Relaxed surfaces of ScHg2Ag3 (P21/m)

Miller indices refer to the conventional cell with roughly a = 9.0 Å, b = 5.0 Å, c = 5.2 Å, beta = 90.5°. A slab's termination, or an adsorbate's site, needn't be the most stable one. Unless it was free, the lattice is the bulk crystal's, which may come from another functional.

A (100) slab (24 Ag, 16 Hg and 8 Sc atoms), relaxed in r2SCAN:
48
Lattice="4.9197 0 0 0 10.0116 0 0 0 33.5807" pbc="T T F"
Ag 3.69 0.777 7.854
Ag 1.23 9.296 7.85
Hg 1.23 2.141 8.377
Hg 1.23 6.549 8.905
Ag 3.69 3.431 8.992
Ag 3.69 8.271 8.991
Ag 3.69 5.803 10.439
Ag 3.69 0.787 10.617
Sc 1.23 4.091 10.622
Sc 1.23 9.04 10.649
Hg 3.69 3.305 12.021
Hg 3.69 8.254 12.039
Hg 1.23 1.509 12.159
Hg 1.23 6.5 12.269
Sc 3.69 0.738 13.616
Sc 3.69 5.718 13.653
Ag 1.23 3.969 13.798
Ag 1.23 9.012 13.784
Ag 1.23 1.418 15.251
Hg 3.69 3.187 15.319
Ag 1.23 6.419 15.277
Hg 3.69 8.195 15.304
Ag 3.69 0.689 16.753
Ag 1.23 3.976 16.828
Ag 3.69 5.697 16.77
Ag 1.23 8.979 16.81
Hg 1.23 1.477 18.262
Ag 3.69 3.247 18.329
Hg 1.23 6.481 18.277
Ag 3.69 8.257 18.303
Ag 3.69 0.695 19.783
Ag 3.69 5.665 19.796
Sc 1.23 8.958 19.928
Sc 1.23 3.927 19.965
Hg 3.69 8.176 21.312
Hg 3.69 3.155 21.422
Hg 1.23 6.422 21.541
Hg 1.23 1.36 21.56
Sc 3.69 5.636 22.932
Sc 3.69 0.574 22.959
Ag 1.23 3.878 22.964
Ag 1.23 8.873 23.142
Ag 1.23 1.233 24.589
Ag 1.23 6.406 24.59
Hg 3.69 8.128 24.675
Hg 3.69 2.523 25.204
Ag 1.23 3.887 25.727
Ag 3.69 5.38 25.73

A (100) slab (12 Ag, 8 Hg and 4 Sc atoms), relaxed in r2SCAN with the first 12 atoms held:
24
Lattice="4.9197 0 0 0 5.0058 0 0 0 32.0686" pbc="T T F"
Hg 3.69 3.281 12.022
Hg 1.23 1.497 12.243
Sc 3.69 0.727 13.645
Ag 1.23 3.983 13.782
Ag 1.23 1.41 15.282
Hg 3.69 3.199 15.303
Ag 3.69 0.701 16.766
Ag 1.23 3.963 16.815
Hg 1.23 1.466 18.278
Ag 3.69 3.254 18.299
Ag 3.69 0.681 19.799
Sc 1.23 3.937 19.936
Ag 1.23 4.126 7.649
Ag 3.69 0.659 7.715
Hg 1.23 1.614 8.88
Ag 3.69 3.235 8.959
Ag 3.69 0.769 10.562
Sc 1.23 4.045 10.581
Hg 3.69 3.152 21.33
Hg 1.23 1.389 21.548
Sc 3.69 0.553 22.921
Ag 1.23 3.881 23.159
Ag 1.23 1.324 24.538
Hg 3.69 2.936 24.666

A (301) slab (24 Ag, 16 Hg and 8 Sc atoms), relaxed in r2SCAN:
48
Lattice="4.9197 0 0 0 17.769 0 0 0 23.7728" pbc="T T F"
Hg 1.23 9.74 7.501
Hg 1.23 15.789 7.479
Ag 1.23 3.875 7.679
Ag 1.23 0.947 7.768
Ag 1.23 6.83 7.77
Sc 1.23 12.768 7.774
Hg 3.69 5.369 7.859
Hg 3.69 11.314 8.064
Ag 3.69 14.282 8.222
Ag 3.69 2.438 8.313
Sc 3.69 8.362 8.34
Ag 3.69 17.299 8.309
Hg 1.23 2.46 10.196
Ag 1.23 8.213 10.22
Ag 1.23 11.131 10.248
Ag 1.23 5.323 10.251
Hg 1.23 14.126 10.292
Sc 1.23 17.153 10.254
Sc 3.69 12.658 10.84
Hg 3.69 15.713 10.848
Ag 3.69 0.913 10.879
Ag 3.69 6.747 10.909
Ag 3.69 3.899 10.966
Hg 3.69 9.655 10.979
Hg 1.23 6.677 12.794
Ag 1.23 12.433 12.806
Hg 1.23 0.62 12.925
Sc 1.23 3.674 12.933
Ag 1.23 9.586 12.864
Ag 1.23 15.42 12.894
Hg 3.69 2.207 13.481
Ag 3.69 5.201 13.525
Ag 3.69 11.01 13.522
Sc 3.69 16.948 13.519
Ag 3.69 8.12 13.553
Hg 3.69 13.872 13.577
Sc 1.23 7.97 15.433
Ag 1.23 13.895 15.459
Ag 1.23 16.803 15.464
Ag 1.23 2.051 15.551
Hg 1.23 5.019 15.708
Hg 1.23 10.964 15.913
Sc 3.69 3.565 15.998
Ag 3.69 9.503 16.003
Ag 3.69 15.385 16.005
Ag 3.69 12.458 16.094
Hg 3.69 0.544 16.294
Hg 3.69 6.592 16.272

A (101) slab (18 Ag, 12 Hg and 6 Sc atoms), relaxed in r2SCAN:
36
Lattice="4.9197 0 0 0 10.6298 0 0 0 28.0646" pbc="T T F"
Hg 3.69 9.539 7.569
Ag 1.23 0.444 7.672
Hg 1.23 3.137 8.759
Ag 1.23 8.449 8.948
Sc 3.69 1.545 8.961
Ag 3.69 6.987 9.034
Hg 3.69 4.254 10.026
Sc 1.23 5.75 10.359
Ag 1.23 0.383 10.454
Ag 3.69 9.393 10.527
Ag 1.23 2.985 11.762
Hg 3.69 1.297 11.85
Ag 3.69 6.652 11.854
Hg 1.23 8.382 11.887
Sc 3.69 3.914 13.176
Ag 1.23 0.248 13.347
Hg 1.23 5.5 13.299
Ag 3.69 9.245 13.434
Ag 1.23 2.809 14.631
Ag 3.69 1.177 14.718
Hg 3.69 6.555 14.766
Sc 1.23 8.14 14.888
Hg 1.23 0.127 16.214
Hg 3.69 3.673 16.178
Ag 1.23 5.403 16.211
Ag 3.69 9.069 16.303
Ag 1.23 2.661 17.537
Ag 3.69 1.042 17.61
Sc 3.69 6.304 17.705
Hg 1.23 7.8 18.038
Ag 1.23 5.067 19.031
Ag 3.69 3.605 19.116
Sc 1.23 10.509 19.104
Hg 3.69 8.917 19.305
Ag 3.69 0.981 20.393
Hg 1.23 2.515 20.495

A (201) slab (24 Ag, 16 Hg and 8 Sc atoms), relaxed in r2SCAN with the first 18 atoms held:
48
Lattice="4.9197 0 0 0 13.7589 0 0 0 28.4308" pbc="T T F"
Ag 3.69 4.831 11.984
Ag 1.23 9.266 12.01
Hg 3.69 7.659 12.598
Hg 1.23 12.162 12.583
Sc 1.23 1.382 13.119
Sc 3.69 10.647 13.094
Hg 1.23 4.369 13.614
Hg 3.69 13.625 13.629
Ag 3.69 2.762 14.202
Ag 1.23 7.198 14.229
Ag 3.69 5.671 14.84
Ag 1.23 10.041 14.762
Ag 3.69 8.514 15.373
Ag 1.23 12.95 15.4
Hg 1.23 2.087 15.973
Hg 3.69 11.343 15.988
Sc 3.69 0.572 16.483
Sc 1.23 5.065 16.508
Ag 1.23 13.598 7.665
Ag 1.23 2.737 8.127
Ag 3.69 12.251 8.191
Ag 3.69 1.263 8.505
Hg 3.69 4.169 8.623
Ag 1.23 5.602 8.78
Hg 1.23 8.466 9.105
Sc 3.69 6.966 9.736
Sc 1.23 11.427 9.795
Hg 3.69 9.906 9.952
Hg 1.23 0.761 10.28
Ag 1.23 3.579 10.873
Ag 3.69 12.818 10.895
Ag 3.69 2.037 11.405
Ag 1.23 6.395 11.468
Hg 3.69 3.545 16.952
Hg 1.23 8.032 17.035
Ag 3.69 6.463 17.566
Ag 1.23 10.916 17.572
Ag 3.69 9.362 18.127
Ag 1.23 0.03 18.243
Ag 1.23 2.971 18.842
Ag 3.69 12.315 18.777
Hg 3.69 1.384 19.463
Hg 1.23 5.824 19.579
Sc 3.69 4.362 19.668
Sc 1.23 8.755 19.857
Hg 1.23 11.685 20.422
Hg 3.69 7.27 20.494
Ag 3.69 10.182 20.772

A (20-1) slab (18 Ag, 12 Hg and 6 Sc atoms), relaxed in r2SCAN:
36
Lattice="4.9197 0 0 0 13.5923 0 0 0 25.4098" pbc="T T F"
Ag 1.23 9.739 7.666
Hg 3.69 11.296 8.081
Ag 1.23 6.906 8.184
Hg 3.69 5.512 8.758
Ag 1.23 4.007 8.904
Sc 3.69 8.481 8.852
Hg 1.23 1.085 9.259
Ag 3.69 2.712 9.759
Sc 1.23 11.721 9.773
Ag 3.69 13.326 10.267
Hg 1.23 8.897 10.49
Ag 1.23 5.991 10.963
Ag 3.69 10.576 11.152
Ag 1.23 3.034 11.51
Hg 3.69 7.571 11.694
Sc 3.69 4.678 12.036
Ag 1.23 0.07 12.127
Hg 3.69 1.681 12.532
Hg 1.23 10.923 12.878
Ag 3.69 12.534 13.283
Sc 1.23 7.926 13.374
Hg 1.23 5.033 13.716
Ag 3.69 9.569 13.899
Ag 1.23 2.028 14.257
Ag 3.69 6.613 14.446
Hg 3.69 3.707 14.92
Ag 1.23 12.871 15.143
Sc 3.69 0.882 15.637
Ag 1.23 9.892 15.651
Hg 3.69 11.518 16.151
Ag 3.69 8.597 16.506
Sc 1.23 4.122 16.558
Hg 1.23 7.092 16.652
Ag 3.69 5.698 17.226
Hg 1.23 1.307 17.329
Ag 3.69 2.865 17.744

A (10-1) slab (18 Ag, 12 Hg and 6 Sc atoms), relaxed in r2SCAN:
36
Lattice="4.9197 0 0 0 10.5222 0 0 0 26.9067" pbc="T T F"
Ag 1.23 7.476 7.535
Hg 3.69 9.055 7.51
Hg 1.23 2.172 7.641
Ag 3.69 3.822 7.65
Ag 1.23 4.862 8.717
Ag 3.69 1.143 8.937
Sc 3.69 6.536 9.017
Sc 1.23 10.004 8.988
Hg 1.23 7.442 10.449
Ag 1.23 2.181 10.545
Hg 3.69 3.892 10.457
Ag 3.69 9.295 10.611
Ag 1.23 4.877 11.819
Ag 3.69 1.398 11.904
Hg 3.69 6.742 12.09
Hg 1.23 10.214 12.084
Ag 1.23 2.385 13.347
Sc 3.69 4.145 13.412
Sc 1.23 7.59 13.495
Ag 3.69 9.35 13.56
Hg 3.69 1.521 14.822
Hg 1.23 4.993 14.817
Ag 1.23 10.337 15.003
Ag 3.69 6.858 15.088
Ag 1.23 2.44 16.295
Hg 1.23 7.843 16.45
Ag 3.69 9.554 16.362
Hg 3.69 4.293 16.457
Sc 3.69 1.731 17.919
Sc 1.23 5.199 17.89
Ag 1.23 0.069 17.969
Ag 3.69 6.873 18.189
Ag 1.23 7.913 19.256
Hg 3.69 9.563 19.266
Hg 1.23 2.68 19.397
Ag 3.69 4.259 19.371

A (31-1) slab (30 Ag, 20 Hg and 10 Sc atoms), relaxed in r2SCAN:
60
Lattice="7.0187 0 0 -3.4078 13.997 0 0 0 24.7154" pbc="T T F"
Hg 3.225 0.911 7.341
Hg 0.291 1.387 7.338
Hg -0.408 5.697 7.328
Ag 1.437 7.929 7.643
Sc 4.99 3.174 7.692
Ag 3.276 10.412 7.674
Hg 0.366 10.736 7.734
Ag -1.904 12.58 7.704
Ag 1.969 3.784 7.811
Ag 3.721 6.089 7.779
Sc 2.106 13.208 7.932
Ag -1.444 8.442 7.964
Sc 1.551 5.956 9.817
Hg 3.31 8.377 9.786
Hg -0.183 3.594 9.913
Ag -1.917 10.668 9.874
Ag -0.08 13.037 9.912
Ag 5.05 1.285 9.983
Sc 2.135 1.827 10.043
Hg 3.853 4.171 10.136
Ag -1.404 6.481 10.187
Ag 0.331 8.79 10.177
Ag 2.144 11.161 10.242
Hg -3.079 13.466 10.255
Hg -0.114 11.033 12.111
Ag -0.103 1.682 12.229
Ag 1.627 3.931 12.241
Sc -1.889 8.624 12.216
Ag 1.676 13.301 12.238
Hg 3.366 6.292 12.264
Sc 5.702 4.47 12.499
Hg 0.448 6.802 12.451
Ag 2.187 9.163 12.474
Ag 3.917 11.412 12.486
Ag -1.271 13.79 12.477
Hg 3.928 2.061 12.604
Ag 1.67 1.933 14.474
Ag 3.483 4.304 14.538
Ag 5.218 6.613 14.529
Hg 3.485 13.625 14.46
Hg -0.04 8.923 14.579
Sc 1.679 11.267 14.673
Ag -1.236 11.809 14.732
Ag 3.893 0.057 14.803
Ag 5.731 2.426 14.841
Hg 3.996 9.5 14.802
Hg 0.503 4.717 14.93
Sc 2.262 7.138 14.899
Ag 5.257 4.652 16.751
Sc -1.7 13.883 16.784
Ag 0.093 7.006 16.936
Ag 1.845 9.31 16.904
Ag 5.718 0.514 17.011
Hg 3.448 2.358 16.982
Ag 0.538 2.682 17.041
Sc -1.176 9.92 17.023
Ag 2.376 5.165 17.072
Hg 4.221 7.397 17.388
Hg 3.523 11.707 17.377
Hg 0.589 12.183 17.374

A (311) slab (30 Ag, 20 Hg and 10 Sc atoms), relaxed in r2SCAN:
60
Lattice="7.0187 0 0 3.2456 14.1164 0 0 0 24.6601" pbc="T T F"
Hg 6.772 2.493 7.285
Hg 3.049 7.192 7.449
Ag 1.496 0.124 7.503
Hg 3.718 2.199 7.632
Sc 4.956 4.864 7.596
Hg 3.553 11.484 7.646
Ag 6.48 11.758 7.612
Ag 8.289 9.551 7.674
Ag 1.904 4.524 7.935
Ag 7.168 6.868 8.005
Ag 5.34 9.126 7.981
Sc 8.874 13.976 7.998
Sc 1.517 2.159 9.661
Ag 8.405 11.569 9.739
Hg 6.574 13.887 9.698
Ag 4.898 6.852 9.838
Ag 3.142 9.14 9.83
Hg 6.687 4.533 9.87
Ag 3.721 4.162 10.147
Sc 5.38 11.194 10.21
Ag 5.513 1.854 10.272
Ag 1.968 6.462 10.339
Hg 7.206 8.759 10.257
Hg 3.596 13.638 10.288
Hg 3.216 1.957 12.136
Ag 1.479 4.219 12.112
Ag 4.903 8.876 12.083
Hg 3.116 11.212 12.076
Sc 8.282 13.634 12.065
Ag 6.725 6.504 12.183
Ag 7.313 1.573 12.477
Ag 5.539 3.858 12.548
Hg 3.803 6.12 12.524
Sc 1.983 8.56 12.595
Hg 7.148 10.982 12.584
Ag 5.361 13.318 12.577
Ag 5.051 1.615 14.321
Ag 1.506 6.224 14.388
Hg 6.668 8.556 14.372
Sc 4.884 11 14.45
Hg 10.077 13.435 14.404
Ag 3.298 3.915 14.513
Ag 2.121 1.226 14.823
Hg 7.35 3.544 14.79
Ag 7.122 13.054 14.83
Ag 8.878 10.625 14.921
Sc 5.502 5.918 14.999
Hg 3.69 8.307 14.962
Ag 6.869 1.209 16.656
Ag 5.115 3.554 16.725
Sc 8.409 8.218 16.662
Ag 4.924 13.068 16.68
Hg 3.301 5.878 17.028
Ag 3.784 10.436 17.048
Hg 6.712 10.71 17.014
Ag 8.994 12.643 16.986
Sc 2.063 3.213 17.064
Hg 3.97 0.886 17.211
Ag 5.523 7.954 17.157
Hg 7.266 5.584 17.375

A (301) slab with H added as an adsorbate (48 Ag, 1 H, 32 Hg and 16 Sc atoms), relaxed in r2SCAN with the first 48 atoms held:
97
Lattice="9.8394 0 0 0 17.769 0 0 0 23.7728" pbc="T T F"
Hg 1.23 15.789 6.229
Hg 6.15 15.789 6.229
Hg 1.23 9.74 6.251
Hg 6.15 9.74 6.251
Ag 1.23 3.875 6.429
Ag 6.15 3.875 6.429
Ag 1.23 0.947 6.518
Ag 6.15 0.947 6.518
Ag 1.23 6.83 6.52
Ag 6.15 6.83 6.52
Sc 1.23 12.768 6.524
Sc 6.15 12.768 6.524
Hg 3.69 5.369 6.609
Hg 8.61 5.369 6.609
Hg 3.69 11.314 6.814
Hg 8.61 11.314 6.814
Ag 3.69 14.282 6.972
Ag 8.61 14.282 6.972
Ag 3.69 2.438 7.063
Ag 8.61 2.438 7.063
Sc 3.69 8.362 7.09
Sc 8.61 8.362 7.09
Ag 3.69 17.299 7.059
Ag 8.61 17.299 7.059
Hg 1.23 2.46 8.946
Hg 6.15 2.46 8.946
Ag 1.23 5.323 9.001
Ag 6.15 5.323 9.001
Ag 1.23 8.213 8.97
Ag 6.15 8.213 8.97
Ag 1.23 11.131 8.998
Ag 6.15 11.131 8.998
Hg 1.23 14.126 9.042
Hg 6.15 14.126 9.042
Sc 1.23 17.153 9.004
Sc 6.15 17.153 9.004
Ag 3.69 0.913 9.629
Ag 8.61 0.913 9.629
Sc 3.69 12.658 9.59
Sc 8.61 12.658 9.59
Hg 3.69 15.713 9.598
Hg 8.61 15.713 9.598
Ag 3.69 3.899 9.716
Ag 8.61 3.899 9.716
Ag 3.69 6.747 9.659
Ag 8.61 6.747 9.659
Hg 3.69 9.655 9.729
Hg 8.61 9.655 9.729
Hg 1.235 6.674 11.544
Hg 6.144 6.674 11.544
Hg 1.231 0.618 11.638
Hg 6.149 0.618 11.638
Ag 1.231 9.581 11.614
Ag 6.149 9.581 11.614
Ag 1.233 12.43 11.557
Ag 6.146 12.43 11.557
Ag 1.236 15.425 11.64
Ag 6.144 15.425 11.64
Sc 1.238 3.67 11.676
Sc 6.142 3.67 11.676
Hg 8.61 2.208 12.213
Hg 3.69 2.21 12.273
Ag 3.69 5.193 12.289
Ag 8.61 5.197 12.266
Ag 3.69 8.126 12.304
Ag 8.61 8.122 12.3
Ag 3.69 11.017 12.259
Ag 8.61 11.004 12.267
Hg 3.69 13.889 12.325
Hg 8.61 13.869 12.326
Sc 3.69 16.965 12.325
Sc 8.61 16.952 12.273
Ag 1.185 2.041 14.221
Ag 6.194 2.041 14.221
Sc 1.228 7.968 14.182
Sc 6.152 7.968 14.182
Ag 1.229 13.887 14.2
Ag 6.151 13.887 14.2
Ag 1.212 16.804 14.202
Ag 6.167 16.804 14.202
Hg 1.236 5.011 14.446
Hg 6.144 5.011 14.446
Sc 8.61 3.565 14.74
Hg 1.229 10.955 14.696
Hg 6.15 10.955 14.696
Sc 3.69 3.553 14.836
Ag 3.69 9.506 14.753
Ag 8.61 9.492 14.762
Ag 3.69 12.46 14.831
Ag 8.61 12.452 14.843
Ag 3.69 15.348 14.782
Ag 8.61 15.372 14.757
Hg 3.69 0.443 14.986
Hg 3.69 6.597 15.033
Hg 8.61 6.584 15.011
Hg 8.61 0.533 15.052
H 3.69 1.992 16.073

A (301) slab with H added as an adsorbate (48 Ag, 1 H, 32 Hg and 16 Sc atoms), relaxed in r2SCAN with the first 48 atoms held:
97
Lattice="9.8394 0 0 0 17.769 0 0 0 23.7728" pbc="T T F"
Hg 1.23 15.789 6.229
Hg 6.15 15.789 6.229
Hg 1.23 9.74 6.251
Hg 6.15 9.74 6.251
Ag 1.23 3.875 6.429
Ag 6.15 3.875 6.429
Ag 1.23 0.947 6.518
Ag 6.15 0.947 6.518
Ag 1.23 6.83 6.52
Ag 6.15 6.83 6.52
Sc 1.23 12.768 6.524
Sc 6.15 12.768 6.524
Hg 3.69 5.369 6.609
Hg 8.61 5.369 6.609
Hg 3.69 11.314 6.814
Hg 8.61 11.314 6.814
Ag 3.69 14.282 6.972
Ag 8.61 14.282 6.972
Ag 3.69 2.438 7.063
Ag 8.61 2.438 7.063
Sc 3.69 8.362 7.09
Sc 8.61 8.362 7.09
Ag 3.69 17.299 7.059
Ag 8.61 17.299 7.059
Hg 1.23 2.46 8.946
Hg 6.15 2.46 8.946
Ag 1.23 5.323 9.001
Ag 6.15 5.323 9.001
Ag 1.23 8.213 8.97
Ag 6.15 8.213 8.97
Ag 1.23 11.131 8.998
Ag 6.15 11.131 8.998
Hg 1.23 14.126 9.042
Hg 6.15 14.126 9.042
Sc 1.23 17.153 9.004
Sc 6.15 17.153 9.004
Ag 3.69 0.913 9.629
Ag 8.61 0.913 9.629
Sc 3.69 12.658 9.59
Sc 8.61 12.658 9.59
Hg 3.69 15.713 9.598
Hg 8.61 15.713 9.598
Ag 3.69 3.899 9.716
Ag 8.61 3.899 9.716
Ag 3.69 6.747 9.659
Ag 8.61 6.747 9.659
Hg 3.69 9.655 9.729
Hg 8.61 9.655 9.729
Hg 1.234 6.673 11.545
Hg 6.145 6.676 11.543
Hg 6.161 0.62 11.641
Ag 1.229 9.579 11.613
Ag 6.15 9.581 11.615
Ag 1.237 12.423 11.557
Ag 6.154 12.426 11.556
Ag 1.238 15.413 11.63
Ag 6.15 15.415 11.643
Hg 1.237 0.615 11.701
Sc 1.233 3.649 11.696
Sc 6.143 3.671 11.681
Hg 3.69 2.194 12.246
Hg 8.604 2.2 12.224
Ag 3.692 5.199 12.268
Ag 8.608 5.2 12.26
Ag 3.687 8.127 12.304
Ag 8.606 8.124 12.302
Ag 3.694 11.007 12.263
Ag 8.612 11.001 12.268
Hg 3.694 13.87 12.322
Hg 8.62 13.862 12.329
Sc 3.699 16.945 12.283
Sc 8.609 16.939 12.277
Sc 1.222 7.994 14.183
Sc 6.143 7.974 14.186
Ag 1.222 13.874 14.209
Ag 6.151 13.877 14.203
Ag 1.226 16.776 14.189
Ag 6.202 16.79 14.192
Ag 6.162 2.048 14.263
Ag 1.197 2.059 14.382
Hg 1.216 5.04 14.404
Hg 6.135 5.023 14.453
Sc 8.59 3.578 14.734
Hg 1.225 10.962 14.728
Hg 6.144 10.955 14.708
Sc 3.665 3.57 14.76
Ag 3.685 9.509 14.759
Ag 8.602 9.5 14.764
Ag 8.603 12.449 14.85
Ag 3.687 12.454 14.837
Ag 3.68 15.334 14.764
Ag 8.613 15.367 14.768
Hg 3.808 0.409 14.995
Hg 8.608 0.538 15.047
Hg 3.677 6.604 15.029
Hg 8.602 6.598 15.015
H 2.786 1.988 15.678

A (301) slab with H added as an adsorbate (48 Ag, 1 H, 32 Hg and 16 Sc atoms), relaxed in r2SCAN with the first 48 atoms held:
97
Lattice="9.8394 0 0 0 17.769 0 0 0 23.7728" pbc="T T F"
Hg 1.23 15.789 6.229
Hg 6.15 15.789 6.229
Hg 1.23 9.74 6.251
Hg 6.15 9.74 6.251
Ag 1.23 3.875 6.429
Ag 6.15 3.875 6.429
Ag 1.23 0.947 6.518
Ag 6.15 0.947 6.518
Ag 1.23 6.83 6.52
Ag 6.15 6.83 6.52
Sc 1.23 12.768 6.524
Sc 6.15 12.768 6.524
Hg 3.69 5.369 6.609
Hg 8.61 5.369 6.609
Hg 3.69 11.314 6.814
Hg 8.61 11.314 6.814
Ag 3.69 14.282 6.972
Ag 8.61 14.282 6.972
Ag 3.69 2.438 7.063
Ag 8.61 2.438 7.063
Sc 3.69 8.362 7.09
Sc 8.61 8.362 7.09
Ag 3.69 17.299 7.059
Ag 8.61 17.299 7.059
Hg 1.23 2.46 8.946
Hg 6.15 2.46 8.946
Ag 1.23 5.323 9.001
Ag 6.15 5.323 9.001
Ag 1.23 8.213 8.97
Ag 6.15 8.213 8.97
Ag 1.23 11.131 8.998
Ag 6.15 11.131 8.998
Hg 1.23 14.126 9.042
Hg 6.15 14.126 9.042
Sc 1.23 17.153 9.004
Sc 6.15 17.153 9.004
Ag 3.69 0.913 9.629
Ag 8.61 0.913 9.629
Sc 3.69 12.658 9.59
Sc 8.61 12.658 9.59
Hg 3.69 15.713 9.598
Hg 8.61 15.713 9.598
Ag 3.69 3.899 9.716
Ag 8.61 3.899 9.716
Ag 3.69 6.747 9.659
Ag 8.61 6.747 9.659
Hg 3.69 9.655 9.729
Hg 8.61 9.655 9.729
Hg 1.227 6.679 11.536
Hg 6.149 6.679 11.538
Hg 1.233 0.629 11.647
Ag 1.241 9.593 11.611
Ag 6.148 9.587 11.614
Ag 1.262 12.443 11.585
Ag 6.178 12.438 11.553
Ag 6.19 15.429 11.632
Hg 6.16 0.624 11.66
Sc 1.228 3.675 11.683
Sc 6.15 3.67 11.686
Ag 1.245 15.419 11.661
Hg 3.688 2.213 12.223
Hg 8.611 2.21 12.226
Ag 3.689 5.202 12.269
Ag 8.609 5.204 12.275
Ag 3.685 8.128 12.286
Ag 8.612 8.127 12.298
Ag 3.708 11.041 12.272
Ag 8.616 11.001 12.265
Hg 3.729 13.92 12.302
Hg 8.649 13.862 12.334
Sc 3.698 16.973 12.276
Sc 8.625 16.958 12.282
Sc 1.209 7.953 14.178
Sc 6.133 7.967 14.18
Ag 6.144 13.888 14.178
Ag 1.19 16.846 14.206
Ag 6.098 16.787 14.206
Ag 1.207 2.039 14.302
Ag 6.129 2.036 14.301
Ag 1.145 13.922 14.255
Hg 1.213 5.005 14.46
Hg 6.13 5.011 14.454
Hg 1.178 10.927 14.64
Hg 6.112 10.962 14.64
Sc 3.672 3.551 14.749
Sc 8.59 3.555 14.747
Ag 3.656 9.503 14.726
Ag 8.551 9.487 14.771
Ag 8.559 12.438 14.846
Ag 3.638 15.396 14.79
Ag 8.555 15.39 14.764
Ag 3.682 12.424 14.859
Hg 3.672 0.535 15.035
Hg 8.561 0.535 15.044
Hg 3.671 6.588 15.006
Hg 8.59 6.584 15.027
H 2.629 13.84 15.457

A (301) slab with CO added as an adsorbate (48 Ag, 1 C, 32 Hg, 1 O and 16 Sc atoms), relaxed in r2SCAN with the first 48 atoms held:
98
Lattice="9.8394 0 0 0 17.769 0 0 0 23.7728" pbc="T T F"
Hg 1.23 15.789 6.229
Hg 6.15 15.789 6.229
Hg 1.23 9.74 6.251
Hg 6.15 9.74 6.251
Ag 1.23 3.875 6.429
Ag 6.15 3.875 6.429
Ag 1.23 0.947 6.518
Ag 6.15 0.947 6.518
Ag 1.23 6.83 6.52
Ag 6.15 6.83 6.52
Sc 1.23 12.768 6.524
Sc 6.15 12.768 6.524
Hg 3.69 5.369 6.609
Hg 8.61 5.369 6.609
Hg 3.69 11.314 6.814
Hg 8.61 11.314 6.814
Ag 3.69 14.282 6.972
Ag 8.61 14.282 6.972
Ag 3.69 2.438 7.063
Ag 8.61 2.438 7.063
Sc 3.69 8.362 7.09
Sc 8.61 8.362 7.09
Ag 3.69 17.299 7.059
Ag 8.61 17.299 7.059
Hg 1.23 2.46 8.946
Hg 6.15 2.46 8.946
Ag 1.23 5.323 9.001
Ag 6.15 5.323 9.001
Ag 1.23 8.213 8.97
Ag 6.15 8.213 8.97
Ag 1.23 11.131 8.998
Ag 6.15 11.131 8.998
Hg 1.23 14.126 9.042
Hg 6.15 14.126 9.042
Sc 1.23 17.153 9.004
Sc 6.15 17.153 9.004
Ag 3.69 0.913 9.629
Ag 8.61 0.913 9.629
Sc 3.69 12.658 9.59
Sc 8.61 12.658 9.59
Hg 3.69 15.713 9.598
Hg 8.61 15.713 9.598
Ag 3.69 3.899 9.716
Ag 8.61 3.899 9.716
Ag 3.69 6.747 9.659
Ag 8.61 6.747 9.659
Hg 3.69 9.655 9.729
Hg 8.61 9.655 9.729
Hg 1.23 6.707 11.504
Hg 1.231 0.608 11.586
Sc 1.228 3.654 11.632
Hg 6.152 6.647 11.568
Ag 1.234 9.605 11.569
Ag 6.155 9.58 11.599
Ag 1.23 12.435 11.559
Ag 6.15 12.427 11.557
Ag 1.228 15.407 11.622
Ag 6.15 15.43 11.629
Hg 6.145 0.642 11.694
Sc 6.145 3.664 11.697
Hg 3.693 2.238 12.322
Hg 8.6 2.23 12.297
Ag 3.698 5.171 12.305
Ag 8.597 5.176 12.311
Ag 3.707 8.136 12.289
Ag 8.607 8.13 12.303
Ag 3.687 11.011 12.266
Ag 8.616 11.006 12.267
Hg 3.69 13.872 12.319
Hg 8.608 13.868 12.319
Sc 3.686 16.968 12.275
Sc 8.612 16.966 12.265
Sc 1.241 8.153 14.13
Ag 1.22 1.755 14.16
Hg 1.22 5.299 14.195
Sc 6.164 7.981 14.161
Ag 1.246 13.853 14.213
Ag 6.165 13.869 14.2
Ag 1.25 16.685 14.186
Ag 6.174 16.758 14.189
Ag 6.157 2.098 14.376
Hg 6.149 4.948 14.584
Hg 6.164 10.973 14.679
Ag 3.713 9.538 14.764
Ag 8.612 9.541 14.772
Ag 3.722 15.343 14.762
Ag 8.619 15.352 14.756
Hg 1.242 11.017 14.878
Ag 3.712 12.461 14.854
Ag 8.618 12.467 14.855
Hg 3.792 0.467 15.039
Sc 3.413 3.534 15.025
Sc 8.923 3.525 14.955
Hg 3.706 6.644 14.987
Hg 8.591 6.649 15.04
Hg 8.553 0.483 15.069
C 1.043 3.358 15.856
O 2.083 3.427 16.568
